Relaxed surfaces of CuIr2Rh2 (R-3m)

Miller indices refer to the conventional cell with roughly a = 2.7 Å, c = 32.4 Å. A slab's termination, or an adsorbate's site, needn't be the most stable one. Unless it was free, the lattice is the bulk crystal's, which may come from another functional.

A (0001) slab (CuIr2Rh2), relaxed in r2SCAN with the first atom held:
5
Lattice="2.6913 0 0 -1.3456 2.3307 0 0 0 23.0386" pbc="T T F"
Rh 0 1.554 11.474
Cu 0 0 7.187
Ir 1.346 0.777 9.286
Rh 0 0 13.675
Ir 1.346 0.777 15.827

A (0001) slab with H2O added as an adsorbate (Cu7H2Ir14ORh14), relaxed in r2SCAN with the first 21 atoms held:
38
Lattice="-1.3456 6.9921 0 -6.7281 2.3307 0 0 0 23.0386" pbc="T T F"
Ir -1.346 0.777 5.962
Ir -5.383 3.108 5.962
Ir -2.691 3.108 5.962
Ir -6.728 5.438 5.962
Ir -4.037 5.438 5.962
Ir -1.346 5.438 5.962
Ir -5.383 7.769 5.962
Rh 0 0 8.114
Rh -4.037 2.331 8.114
Rh -1.346 2.331 8.114
Rh -5.383 4.661 8.114
Rh -2.691 4.661 8.114
Rh -6.728 6.992 8.114
Rh -4.037 6.992 8.114
Rh -2.691 1.554 10.315
Rh -6.728 3.884 10.315
Rh -4.037 3.884 10.315
Rh -1.346 3.884 10.315
Rh -5.383 6.215 10.315
Rh -2.691 6.215 10.315
Rh -6.728 8.546 10.315
Ir -1.346 0.78 12.528
Ir -5.389 3.109 12.492
Ir -2.689 3.106 12.529
Ir -6.73 5.436 12.538
Ir -4.038 5.437 12.471
Ir -1.346 5.432 12.491
Ir -5.378 7.772 12.494
Cu -4.083 2.325 14.592
Cu -5.322 4.643 14.598
Cu -2.708 4.717 14.592
Cu -4.074 6.947 14.589
Cu -6.711 7.039 14.6
Cu -8.054 9.288 14.596
Cu -1.327 2.336 14.665
O -1.496 2.289 16.807
H -1.805 1.388 16.983
H -2.262 2.856 16.979

A (0001) slab with H2O added as an adsorbate (Cu7H2Ir14ORh14), relaxed in r2SCAN with the first 21 atoms held:
38
Lattice="-1.3456 6.9921 0 -6.7281 2.3307 0 0 0 23.0386" pbc="T T F"
Cu 0 0 5.937
Cu -4.037 2.331 5.937
Cu -1.346 2.331 5.937
Cu -5.383 4.661 5.937
Cu -2.691 4.661 5.937
Cu -6.728 6.992 5.937
Cu -4.037 6.992 5.937
Ir -1.346 0.777 8.036
Ir -5.383 3.108 8.036
Ir -2.691 3.108 8.036
Ir -6.728 5.438 8.036
Ir -4.037 5.438 8.036
Ir -1.346 5.438 8.036
Ir -5.383 7.769 8.036
Rh -2.691 1.554 10.224
Rh -6.728 3.884 10.224
Rh -4.037 3.884 10.224
Rh -1.346 3.884 10.224
Rh -5.383 6.215 10.224
Rh -2.691 6.215 10.224
Rh -6.728 8.546 10.224
Rh -4.033 2.335 12.439
Rh -1.352 2.332 12.438
Rh -5.381 4.659 12.416
Rh -2.69 4.652 12.442
Rh -6.732 6.991 12.415
Rh -4.037 6.994 12.417
Rh -1.345 6.991 12.408
Ir -1.343 0.764 14.575
Ir -5.396 3.113 14.576
Ir -2.692 3.118 14.636
Ir -6.717 5.444 14.574
Ir -4.046 5.449 14.573
Ir -1.337 5.45 14.573
Ir -5.386 7.758 14.575
O -2.687 3.019 16.962
H -3.446 2.431 17.095
H -1.907 2.461 17.097

A (0001) slab with NH3 added as an adsorbate (Cu7H3Ir14NRh14), relaxed in r2SCAN with the first 21 atoms held:
39
Lattice="-1.3456 6.9921 0 -6.7281 2.3307 0 0 0 23.0386" pbc="T T F"
Cu 0 0 5.937
Cu -4.037 2.331 5.937
Cu -1.346 2.331 5.937
Cu -5.383 4.661 5.937
Cu -2.691 4.661 5.937
Cu -6.728 6.992 5.937
Cu -4.037 6.992 5.937
Ir -1.346 0.777 8.036
Ir -5.383 3.108 8.036
Ir -2.691 3.108 8.036
Ir -6.728 5.438 8.036
Ir -4.037 5.438 8.036
Ir -1.346 5.438 8.036
Ir -5.383 7.769 8.036
Rh -2.691 1.554 10.224
Rh -6.728 3.884 10.224
Rh -4.037 3.884 10.224
Rh -1.346 3.884 10.224
Rh -5.383 6.215 10.224
Rh -2.691 6.215 10.224
Rh -6.728 8.546 10.224
Rh -6.728 2.336 12.416
Rh -4.037 2.331 12.413
Rh -1.339 2.339 12.445
Rh -5.393 4.663 12.445
Rh -2.687 4.658 12.416
Rh -6.724 6.982 12.445
Rh -4.042 6.99 12.416
Ir -1.349 0.762 14.573
Ir -5.379 3.09 14.575
Ir -2.708 3.113 14.575
Ir -4.022 5.443 14.573
Ir -1.357 5.449 14.573
Ir -5.369 7.781 14.575
Ir -6.728 5.438 14.693
N -6.728 5.438 16.835
H -0.834 2.635 17.167
H -5.902 4.952 17.167
H -6.72 6.397 17.167

A (0001) slab with NH3 added as an adsorbate (Cu7H3Ir14NRh14), relaxed in r2SCAN with the first 21 atoms held:
39
Lattice="-1.3456 6.9921 0 -6.7281 2.3307 0 0 0 23.0386" pbc="T T F"
Ir -1.346 0.777 5.962
Ir -5.383 3.108 5.962
Ir -2.691 3.108 5.962
Ir -6.728 5.438 5.962
Ir -4.037 5.438 5.962
Ir -1.346 5.438 5.962
Ir -5.383 7.769 5.962
Rh 0 0 8.114
Rh -4.037 2.331 8.114
Rh -1.346 2.331 8.114
Rh -5.383 4.661 8.114
Rh -2.691 4.661 8.114
Rh -6.728 6.992 8.114
Rh -4.037 6.992 8.114
Rh -2.691 1.554 10.315
Rh -6.728 3.884 10.315
Rh -4.037 3.884 10.315
Rh -1.346 3.884 10.315
Rh -5.383 6.215 10.315
Rh -2.691 6.215 10.315
Rh -6.728 8.546 10.315
Ir -1.347 0.775 12.534
Ir -5.382 3.107 12.465
Ir -2.689 3.098 12.488
Ir -6.72 5.444 12.488
Ir -4.036 5.442 12.534
Ir -1.353 5.442 12.488
Ir -5.379 7.767 12.534
Cu -6.665 2.314 14.589
Cu -4.052 2.392 14.588
Cu -1.323 2.377 14.593
Cu -5.427 4.616 14.588
Cu -2.66 4.62 14.593
Cu -6.777 6.987 14.592
Cu -4.033 6.991 14.692
N -4.04 6.995 16.729
H -4.033 6.045 17.088
H -4.87 7.464 17.08
H -3.224 7.48 17.088
